Relaxed structures from a DFT study of interstitial H near the interface of amorphous ZrO2 on amorphous Al2O3

They can include metastable forms and reference structures, such as a clean host or a free molecule. Learned potentials proposed many of the starting structures, and made any amorphous part.

A periodic cell (Al52HO158Zr40, net moment 1 μB), relaxed in r2SCAN:
251
Lattice="11 0 0 0 11 0 0 0 23.5601" pbc="T T T"
O 0.702 4.499 0.129
Al 3.28 7.122 0.064
Zr 0.021 6.548 0.153
Zr 4.615 2.247 0.418
Zr 1.109 9.453 0.371
O 9.604 3.084 0.508
O 3.724 5.393 0.528
O 7.091 7.234 0.514
O 2.304 0.14 0.561
Zr 8.122 1.78 0.822
O 10.1 8.274 1.044
Zr 4.483 9.97 1.025
Zr 8.04 8.9 1.062
O 1.674 7.535 1.245
O 4.381 7.755 1.391
O 8.604 10.925 1.41
O 7.438 4.955 1.591
O 0.844 1.926 1.656
O 6.314 9.807 1.743
Zr 5.347 5.769 1.862
O 4.339 1.057 1.981
O 4.996 3.651 1.992
O 10.216 5.851 2.105
Zr 10.997 3.791 2.153
O 0.768 9.781 2.388
O 6.958 1.598 2.58
O 3.334 9.853 2.683
Zr 2.078 0.576 2.756
O 1.619 4.304 3.048
Zr 10.64 8.025 3.056
O 8.5 8.921 3.11
Zr 2.966 7.905 3.211
O 3.932 6.115 3.344
Zr 8.278 5.318 3.402
O 6.641 6.679 3.363
Zr 7.422 10.764 3.447
Zr 5.177 2.357 3.58
O 9.488 3.577 3.568
O 1.251 7.031 3.881
O 3.29 1.571 4.106
O 9.074 0.713 4.199
O 6.936 3.897 4.213
O 9.382 6.935 4.391
O 6.059 9.54 4.43
O 0.976 0.722 4.462
Zr 2.655 4.984 4.593
O 4.395 3.884 4.679
Zr 7.447 7.929 4.865
Zr 8.35 2.478 5.022
O 10.904 8.937 4.964
O 6.484 1.407 5.126
O 3.428 8.382 5.102
Zr 10.409 10.809 5.524
O 1.798 3.387 5.625
O 8.47 9.646 5.641
O 7.504 5.958 5.697
Zr 2.331 1.4 5.972
Zr 5.806 4.733 5.968
O 1.567 5.906 6.142
Zr 10.868 7.131 6.075
Zr 4.761 9.44 6.116
O 4.151 0.411 6.268
O 10.035 1.957 6.278
O 10.154 5.157 6.284
O 4.133 5.895 6.376
O 6.496 8.299 6.649
O 7.689 3.441 6.711
O 1.289 10.856 6.78
O 4.84 3.248 7.182
Zr 0.711 4.11 7.193
Zr 5.735 1.397 7.427
O 1.078 8.074 7.449
Zr 8.462 5.223 7.537
O 7.779 0.801 7.63
Zr 2.871 6.889 7.625
Zr 7.812 9.683 7.574
O 9.919 10.446 7.581
O 9.35 7.314 7.657
O 1.559 2.326 7.902
O 3.754 8.717 7.852
O 5.827 10.343 7.92
O 6.389 5.3 7.965
Zr 9.551 1.6 8.25
O 9.992 3.723 8.422
O 1.46 5.471 8.529
Zr 0.748 9.845 8.459
O 3.959 0.99 8.862
Zr 5.059 4.221 9.02
O 6.155 2.409 9.206
O 3.992 6.05 9.343
O 0.009 0.736 9.521
O 8.387 9.285 9.508
Zr 4.358 9.932 9.532
O 8.584 5.564 9.571
Zr 2.283 1.739 9.747
O 3.184 3.645 9.772
O 2.189 10.372 9.827
Zr 9.45 7.44 9.903
O 8.925 2.17 10.125
O 0.007 8.739 10.06
O 5.837 8.479 10.236
O 2.21 7.443 10.336
Zr 2.074 5.346 10.459
Zr 9.622 4.049 10.603
O 0.784 3.735 10.651
O 5.84 10.935 10.707
O 5.628 4.069 11.041
Zr 4.32 7.364 10.988
Zr 5.635 1.862 11.081
O 10.651 6.09 11.095
Zr 7.301 9.615 11.213
O 3.722 1.641 11.45
Zr 10.195 0.851 11.456
O 8.368 7.763 11.586
Zr 1.554 9.012 11.573
O 3.652 9.185 11.596
O 1.301 1.443 11.747
O 8.215 0.374 11.957
O 8.318 4.484 12.181
O 3.2 5.947 12.191
O 10.177 2.716 12.275
Al 6.599 4.634 12.324
O 10.925 10.117 12.328
Al 0.884 3.178 12.368
O 6.107 6.455 12.442
Al 2.75 1.241 12.899
O 6.488 2.224 12.923
Al 10.796 6.297 12.866
O 1.122 7.494 13.068
O 0.684 4.795 13.224
H 5.476 6.28 13.225
Al 7.624 7.356 13.19
O 7.025 9.095 13.206
O 2.101 10.519 13.429
Al 8.143 1.388 13.518
O 2.225 2.906 13.545
O 9.152 6.347 13.722
O 4.274 0.667 13.8
Al 2.7 6.664 13.771
O 9.821 0.757 13.895
O 6.691 4.604 14.098
Al 0.322 10.703 14.082
Al 8.481 4.585 14.19
O 3.531 8.217 14.207
Al 5.628 1.591 14.38
Al 3.585 10.046 14.413
O 8.678 2.848 14.484
O 4.536 5.939 14.542
O 7.024 0.518 14.692
Al 1.552 4.093 14.838
Al 6.883 9.751 14.848
O 6.813 7.323 14.945
O 0.859 1.218 15.11
Al 10.241 2.137 15.119
O 2.066 5.815 15.245
Al 4.924 7.604 15.215
Al 5.452 4.652 15.329
O 5.213 9.51 15.439
O 10.829 9.66 15.419
O 10.85 3.859 15.497
O 5.22 2.856 15.563
O 8.239 9.213 15.845
O 3.091 10.82 15.946
O 8.46 5.226 15.993
Al 8.221 7.349 16.124
Al 2.203 1.347 16.232
O 2.408 3.198 16.173
O 9.995 7.103 16.408
O 9.652 1.24 16.53
Al 10.262 5.206 16.625
Al 9.349 10.439 16.558
Al 0.077 8.472 16.699
O 4.327 7.333 16.856
Al 2.301 6.261 16.995
O 5.867 4.912 17.074
Al 4.354 10.329 17.177
Al 5.509 2.424 17.33
O 1.649 7.927 17.334
O 5.313 0.751 17.444
O 7.253 2.864 17.53
Al 7.66 4.667 17.516
O 0.747 5.511 17.529
O 7.362 7.172 17.692
Al 8.508 1.665 17.764
O 10.358 9.7 17.832
O 8.029 10.984 17.819
O 2.491 1.548 17.939
Al 2.538 3.39 17.966
Al 5.616 7.627 18.013
O 9.599 4.386 18.123
O 3.206 5.177 18.087
O 5.544 9.354 18.188
O 2.981 10.078 18.383
O 4.413 3.164 18.591
Al 4.914 4.98 18.653
Al 2.144 8.662 18.875
Al 6.897 10.236 18.9
O 1.16 3.542 19.131
Al 0.155 5.047 19.211
O 9.118 2.069 19.335
O 7.613 5.116 19.255
Al 2.675 0.506 19.447
O 5.316 6.588 19.372
Al 10.691 10.377 19.436
Al 8.007 6.958 19.467
O 0.848 0.637 19.736
O 9.737 6.861 19.658
O 7.654 8.842 19.706
Al 8.813 3.847 19.791
O 0.694 8.99 19.846
O 1.131 6.244 20.147
O 3.061 7.914 20.149
O 6.685 0.427 20.27
Al 0.981 2.309 20.39
O 2.734 1.997 20.475
O 5.339 4.434 20.457
Al 3.966 3.208 20.578
Al 0.013 7.551 20.597
O 9.438 10.789 20.577
Al 8.246 1.282 20.723
O 10.26 4.247 20.739
O 3.738 10.629 20.749
Al 2.693 6.304 20.992
O 7.833 3.053 21.073
Al 5.708 6.079 21.191
O 7.261 6.947 21.185
O 2.968 4.52 21.329
Al 5.26 0.286 21.441
Al 7.233 8.685 21.413
Al 3.952 8.875 21.38
O 5.056 2.219 21.587
O 5.649 9.36 21.702
Al 6.364 3.459 21.855
O 4.31 6.947 21.936
O 0.415 2.397 22.09
O 0.052 8.063 22.298
Al 9.499 10.623 22.33
O 8.425 0.999 22.491
Al 10.32 3.844 22.548
O 6.353 5.067 22.611
O 1.932 6.34 22.637
O 8.389 9.279 22.596
O 9.39 5.491 22.937
O 3.092 8.918 23.026
Al 2.464 4.536 23.1
O 0.038 10.95 23.073
O 5.085 0.351 23.216
O 2.733 2.764 23.421
Al 1.244 1.519 23.483
O 6.564 2.694 23.506
Al 7.731 5.691 23.528

A periodic cell (Al52HO158Zr40, charge +1), relaxed in HSE06:
251
Lattice="11 0 0 0 11 0 0 0 23.5601" pbc="T T T"
Al 3.271 7.127 0.107
O 0.689 4.497 0.158
Zr 0.009 6.543 0.178
Zr 4.607 2.212 0.424
Zr 1.091 9.452 0.382
O 9.591 3.071 0.527
O 7.083 7.245 0.497
O 2.284 0.133 0.596
O 3.727 5.402 0.572
Zr 8.107 1.777 0.811
O 10.065 8.265 1.057
Zr 8.019 8.891 1.05
Zr 4.455 9.968 1.074
O 1.628 7.559 1.291
O 8.553 10.927 1.429
O 4.35 7.753 1.459
O 7.409 4.984 1.587
O 0.838 1.932 1.681
O 6.291 9.787 1.752
Zr 5.335 5.751 1.894
O 4.337 1.03 1.997
O 4.982 3.63 2.014
O 10.2 5.833 2.113
Zr 10.993 3.794 2.159
O 0.715 9.829 2.373
O 6.957 1.6 2.606
Zr 2.052 0.568 2.766
O 3.297 9.833 2.751
O 1.601 4.313 3.08
Zr 10.639 8.082 3.052
O 8.484 8.934 3.11
Zr 2.986 7.897 3.294
Zr 8.301 5.348 3.365
O 3.935 6.105 3.388
O 6.662 6.689 3.38
Zr 7.436 10.761 3.407
Zr 5.173 2.339 3.587
O 9.486 3.593 3.564
O 1.241 7.121 3.908
O 3.281 1.563 4.111
O 9.039 0.717 4.23
O 6.974 3.94 4.209
O 9.395 6.964 4.385
O 0.972 0.717 4.476
O 6.068 9.591 4.465
Zr 2.701 4.912 4.588
O 4.438 3.857 4.707
Zr 7.468 7.944 4.875
Zr 8.353 2.507 5.013
O 10.893 8.975 4.962
O 6.459 1.507 5.197
O 3.474 8.298 5.253
Zr 10.398 10.83 5.533
O 1.811 3.365 5.648
O 7.527 6.007 5.728
O 8.493 9.639 5.673
Zr 2.334 1.388 5.964
Zr 5.891 4.707 5.968
Zr 10.92 7.154 6.039
O 1.619 5.903 6.082
Zr 4.811 9.481 6.147
O 4.152 0.433 6.311
O 10.031 1.962 6.279
O 10.214 5.182 6.285
O 4.2 5.853 6.397
O 7.733 3.5 6.688
O 6.512 8.348 6.659
O 1.294 10.868 6.789
O 4.895 3.281 7.212
Zr 0.737 4.128 7.175
Zr 5.776 1.452 7.437
O 1.139 8.104 7.399
Zr 8.519 5.28 7.531
Zr 2.954 6.948 7.467
Zr 7.827 9.729 7.578
O 9.936 10.472 7.591
O 7.803 0.834 7.669
O 9.438 7.305 7.657
O 1.571 2.339 7.924
O 5.835 10.389 7.91
O 6.453 5.308 7.974
O 3.79 8.748 7.971
Zr 9.594 1.622 8.257
O 10.036 3.75 8.42
O 1.552 5.536 8.46
Zr 0.756 9.867 8.45
O 4.023 1.043 8.915
Zr 5.122 4.267 9.02
O 6.193 2.479 9.236
O 4.068 6.121 9.405
O 0.031 0.733 9.53
O 8.406 9.27 9.483
Zr 4.339 10.088 9.519
O 8.631 5.607 9.559
O 3.229 3.669 9.731
Zr 2.266 1.786 9.775
O 2.217 10.432 9.796
Zr 9.501 7.455 9.913
O 0.144 8.674 10.046
O 8.987 2.184 10.12
O 5.789 8.51 10.145
Zr 2.113 5.337 10.323
O 0.852 3.747 10.637
Zr 9.623 4.073 10.609
O 2.344 7.333 10.644
O 5.869 10.975 10.674
Zr 5.616 1.912 11.093
O 5.537 4.09 11.104
O 10.661 6.074 11.099
Zr 4.514 7.346 11.059
Zr 7.326 9.644 11.19
O 3.722 9.195 11.419
Zr 10.216 0.887 11.471
O 3.709 1.641 11.458
O 8.463 7.861 11.585
Zr 1.603 9.006 11.614
O 1.308 1.471 11.757
O 8.255 0.342 11.92
O 8.259 4.471 12.106
O 10.203 2.768 12.248
O 6.16 6.582 12.191
Al 6.562 4.852 12.254
O 3.269 5.743 12.319
O 10.967 10.124 12.297
Al 0.905 3.219 12.372
H 3.814 5.026 12.66
Al 2.746 1.253 12.923
O 6.471 2.107 12.913
Al 10.787 6.287 12.875
Al 7.565 7.361 13.111
O 1.144 7.465 13.095
O 6.984 9.113 13.146
O 0.681 4.798 13.255
O 2.126 10.477 13.391
Al 8.116 1.352 13.502
O 2.244 2.939 13.545
O 9.109 6.319 13.672
O 4.235 0.675 13.844
O 9.833 0.775 13.833
Al 2.66 6.652 13.895
O 6.628 4.657 14.018
Al 8.414 4.575 14.141
O 3.561 8.195 14.104
Al 0.317 10.69 14.068
Al 5.631 1.547 14.406
O 8.647 2.841 14.431
Al 3.593 10.034 14.434
O 4.376 5.872 14.649
O 7.035 0.472 14.692
Al 6.859 9.702 14.821
Al 1.508 4.072 14.876
O 6.784 7.33 14.888
O 0.855 1.207 15.074
Al 10.21 2.128 15.092
Al 4.921 7.549 15.171
Al 5.427 4.649 15.306
O 1.936 5.817 15.306
O 5.182 9.499 15.394
O 10.806 9.651 15.4
O 5.233 2.86 15.531
O 10.814 3.827 15.514
O 8.216 9.182 15.825
O 8.412 5.214 15.966
O 3.029 10.759 15.957
Al 8.194 7.315 16.09
Al 2.176 1.314 16.24
O 2.374 3.17 16.19
O 9.968 7.084 16.382
O 9.598 1.218 16.486
Al 9.304 10.42 16.548
Al 10.21 5.182 16.628
Al 0.041 8.461 16.69
O 4.35 7.383 16.834
Al 2.196 6.226 17.044
O 5.837 4.892 17.064
Al 4.327 10.308 17.18
O 5.243 0.767 17.346
Al 5.474 2.437 17.305
O 1.608 7.91 17.355
O 7.22 2.849 17.526
Al 7.625 4.655 17.513
O 0.662 5.497 17.58
Al 8.475 1.653 17.746
O 7.354 7.151 17.677
O 10.336 9.703 17.817
O 8.003 10.97 17.816
O 2.437 1.519 17.949
Al 2.506 3.36 17.987
Al 5.616 7.635 18.001
O 9.526 4.355 18.109
O 3.158 5.172 18.092
O 5.547 9.368 18.185
O 2.969 10.057 18.408
O 4.374 3.161 18.577
Al 4.873 4.982 18.636
Al 2.114 8.649 18.895
Al 6.905 10.206 18.919
O 1.124 3.534 19.152
O 9.08 2.042 19.324
Al 0.099 5.037 19.255
O 7.571 5.099 19.259
O 5.291 6.588 19.358
Al 10.663 10.367 19.43
Al 2.646 0.488 19.462
Al 7.988 6.924 19.467
O 9.72 6.803 19.681
O 7.653 8.809 19.71
O 0.824 0.617 19.768
Al 8.763 3.815 19.779
O 0.643 8.965 19.841
O 1.098 6.212 20.205
O 3.008 7.906 20.191
O 6.659 0.4 20.28
Al 0.961 2.296 20.404
O 2.716 1.992 20.47
O 5.293 4.428 20.452
Al 3.934 3.21 20.597
Al 10.986 7.53 20.617
O 9.41 10.774 20.574
Al 8.216 1.263 20.718
O 10.205 4.203 20.75
O 3.701 10.616 20.778
Al 2.664 6.297 21.038
O 7.779 3.018 21.055
Al 5.68 6.069 21.179
O 7.238 6.932 21.189
O 2.947 4.514 21.377
Al 7.215 8.669 21.415
Al 3.928 8.861 21.404
Al 5.232 0.256 21.451
O 5.017 2.213 21.618
O 5.63 9.345 21.689
Al 6.333 3.445 21.856
O 4.29 6.94 21.952
O 0.418 2.399 22.115
O 0.041 8.043 22.321
Al 9.49 10.618 22.323
O 8.427 1.001 22.496
Al 10.308 3.837 22.563
O 6.34 5.052 22.598
O 8.363 9.286 22.602
O 1.925 6.338 22.697
O 9.386 5.486 22.958
Al 2.462 4.535 23.141
O 3.093 8.915 23.075
O 0.024 10.935 23.082
O 5.047 0.319 23.233
Al 1.235 1.523 23.508
O 6.543 2.675 23.518
O 2.735 2.762 23.465
Al 7.71 5.698 23.506

A periodic cell (Al52HO158Zr40, charge +1), relaxed in HSE06:
251
Lattice="11 0 0 0 11 0 0 0 23.5601" pbc="T T T"
Al 3.277 7.134 0.09
O 0.689 4.508 0.163
Zr 0.005 6.552 0.184
Zr 4.605 2.244 0.439
Zr 1.078 9.464 0.392
O 9.587 3.08 0.533
O 7.075 7.228 0.536
O 2.272 0.146 0.589
O 3.729 5.412 0.558
Zr 8.099 1.789 0.811
Zr 8.008 8.892 1.032
O 10.056 8.274 1.055
Zr 4.447 9.985 1.056
O 1.615 7.559 1.297
O 4.343 7.764 1.444
O 8.539 10.933 1.414
O 7.404 4.972 1.611
O 0.838 1.947 1.681
O 6.282 9.791 1.737
Zr 5.329 5.78 1.908
O 4.323 1.058 2.001
O 4.975 3.657 2.022
O 10.196 5.845 2.116
Zr 10.979 3.805 2.172
O 0.716 9.821 2.382
O 6.941 1.613 2.6
O 3.287 9.852 2.712
Zr 2.056 0.586 2.765
O 1.582 4.319 3.099
Zr 10.62 8.07 3.056
O 8.472 8.933 3.098
Zr 2.954 7.916 3.263
Zr 8.276 5.343 3.399
O 3.908 6.129 3.383
O 6.637 6.691 3.392
Zr 7.413 10.764 3.387
Zr 5.165 2.376 3.601
O 9.467 3.596 3.574
O 1.224 7.087 3.939
O 3.278 1.586 4.118
O 9.019 0.709 4.218
O 6.943 3.935 4.224
O 9.386 6.964 4.389
O 0.964 0.736 4.464
O 6.073 9.606 4.468
Zr 2.666 4.957 4.602
O 4.409 3.904 4.717
Zr 7.464 7.955 4.873
Zr 8.331 2.496 5.016
O 10.898 8.974 4.955
O 6.437 1.511 5.197
O 3.466 8.38 5.16
Zr 10.387 10.836 5.518
O 1.804 3.394 5.665
O 7.531 5.995 5.713
O 8.499 9.624 5.672
Zr 2.323 1.409 5.959
Zr 5.857 4.741 5.989
Zr 10.946 7.156 6.035
Zr 4.786 9.47 6.141
O 1.643 5.92 6.16
O 4.131 0.429 6.32
O 10.011 1.931 6.271
O 10.25 5.189 6.302
O 4.202 5.91 6.471
O 6.501 8.341 6.648
O 7.754 3.496 6.693
O 1.279 10.88 6.77
O 4.896 3.286 7.215
Zr 0.78 4.15 7.237
Zr 5.752 1.435 7.433
O 1.137 8.102 7.423
Zr 8.531 5.267 7.508
O 7.783 0.826 7.65
Zr 2.927 6.913 7.624
Zr 7.812 9.726 7.566
O 9.923 10.475 7.585
O 9.431 7.302 7.651
O 1.615 2.342 7.929
O 5.824 10.375 7.922
O 6.459 5.306 7.972
O 3.789 8.74 7.978
Zr 9.57 1.618 8.244
O 10.057 3.734 8.417
Zr 0.743 9.883 8.421
O 1.607 5.493 8.559
O 4.023 1.018 8.939
Zr 5.151 4.257 9.035
O 6.19 2.444 9.219
O 0.024 0.748 9.517
O 8.621 5.58 9.538
O 4.108 6.088 9.496
O 8.382 9.251 9.462
Zr 4.347 10.056 9.536
Zr 2.288 1.802 9.787
O 3.266 3.656 9.788
O 2.203 10.411 9.804
Zr 9.486 7.445 9.865
O 0.087 8.713 10.011
O 8.981 2.19 10.121
O 5.781 8.504 10.21
Zr 2.191 5.335 10.478
O 2.311 7.394 10.473
O 0.874 3.751 10.638
Zr 9.643 4.075 10.585
O 5.88 10.963 10.676
Zr 5.619 1.893 11.085
O 5.629 4.046 11.078
O 10.637 6.068 11.053
Zr 4.466 7.325 11.143
Zr 7.326 9.618 11.175
Zr 10.217 0.903 11.456
O 3.718 1.617 11.476
Zr 1.573 9.059 11.505
O 3.692 9.185 11.468
O 8.465 7.825 11.564
O 1.314 1.473 11.756
O 8.272 0.327 11.922
O 8.305 4.478 12.126
O 6.161 6.536 12.25
O 10.216 2.784 12.258
Al 6.595 4.816 12.256
O 10.972 10.154 12.27
Al 0.911 3.229 12.367
O 3.284 5.946 12.367
Al 10.698 6.308 12.808
Al 2.741 1.245 12.929
O 6.488 2.067 12.916
O 0.968 7.565 13.014
Al 7.571 7.341 13.095
O 7.013 9.085 13.135
O 0.73 4.883 13.195
O 2.124 10.47 13.415
Al 8.133 1.313 13.507
O 2.227 2.941 13.549
H 4.386 5.586 13.725
O 9.09 6.318 13.686
Al 2.392 6.751 13.722
O 4.236 0.659 13.842
O 9.852 0.761 13.842
O 6.67 4.552 14.022
Al 8.458 4.537 14.127
Al 0.328 10.672 14.054
O 3.486 8.126 14.151
Al 5.655 1.487 14.384
O 8.665 2.804 14.446
Al 3.595 10.012 14.434
O 7.049 0.421 14.7
O 4.544 5.721 14.684
Al 1.557 4.106 14.849
Al 6.875 9.645 14.807
O 6.778 7.318 14.89
O 0.882 1.193 15.075
Al 10.244 2.117 15.082
Al 4.905 7.545 15.149
O 2.031 5.85 15.235
O 5.182 9.437 15.319
Al 5.595 4.476 15.388
O 10.821 9.64 15.398
O 10.844 3.851 15.451
O 5.306 2.714 15.632
O 8.23 9.161 15.832
O 8.433 5.188 15.963
O 3.116 10.809 15.976
Al 8.206 7.296 16.074
Al 2.195 1.34 16.23
O 2.399 3.186 16.173
O 9.983 7.073 16.374
O 9.658 1.22 16.499
Al 9.313 10.417 16.549
Al 10.256 5.194 16.602
Al 0.051 8.456 16.694
O 4.307 7.244 16.783
Al 2.315 6.26 16.996
O 5.888 4.864 17.096
Al 4.269 10.337 17.28
Al 5.548 2.343 17.425
O 1.628 7.918 17.351
Al 7.681 4.675 17.547
O 0.742 5.499 17.515
O 7.275 2.846 17.574
O 7.345 7.11 17.649
O 5.359 0.661 17.664
Al 8.549 1.66 17.765
O 10.346 9.697 17.817
O 8.018 10.993 17.797
O 2.5 1.529 17.937
Al 2.539 3.374 17.971
Al 5.593 7.563 17.952
O 9.583 4.395 18.113
O 3.197 5.147 18.081
O 5.475 9.281 18.11
O 2.904 10.072 18.432
O 4.413 3.137 18.598
Al 4.9 4.945 18.66
Al 6.766 10.303 18.807
Al 2.079 8.644 18.913
O 1.145 3.533 19.118
Al 0.153 5.039 19.201
O 9.134 2.058 19.346
O 7.608 5.116 19.282
O 5.288 6.567 19.34
Al 10.651 10.378 19.432
Al 2.621 0.514 19.484
Al 7.966 6.984 19.451
O 7.553 8.88 19.625
O 0.802 0.651 19.741
O 9.69 6.89 19.671
Al 8.797 3.836 19.805
O 0.636 8.988 19.869
O 1.094 6.244 20.168
O 3.013 7.919 20.186
O 6.646 0.422 20.276
Al 0.929 2.327 20.401
O 2.689 2.014 20.483
O 5.291 4.436 20.467
Al 3.921 3.219 20.622
Al 10.965 7.545 20.623
O 9.402 10.774 20.58
Al 8.215 1.263 20.713
O 10.256 4.217 20.746
O 3.694 10.641 20.771
O 7.788 3.026 21.047
Al 2.658 6.312 21.03
Al 5.692 6.094 21.179
O 7.215 7.006 21.155
Al 7.192 8.749 21.343
O 2.93 4.531 21.368
Al 3.918 8.883 21.403
Al 5.224 0.285 21.457
O 5.015 2.231 21.622
O 5.608 9.383 21.704
Al 6.341 3.461 21.851
O 4.289 6.953 21.944
O 0.408 2.403 22.121
O 0.03 8.045 22.327
Al 9.474 10.626 22.33
O 8.416 1.014 22.493
Al 10.314 3.847 22.574
O 6.377 5.076 22.575
O 8.336 9.296 22.581
O 1.919 6.352 22.687
O 9.383 5.487 22.958
Al 2.457 4.55 23.14
O 3.078 8.925 23.067
O 0.009 10.937 23.087
O 5.04 0.353 23.238
Al 1.234 1.538 23.511
O 6.542 2.703 23.516
O 2.733 2.778 23.458
Al 7.718 5.687 23.543
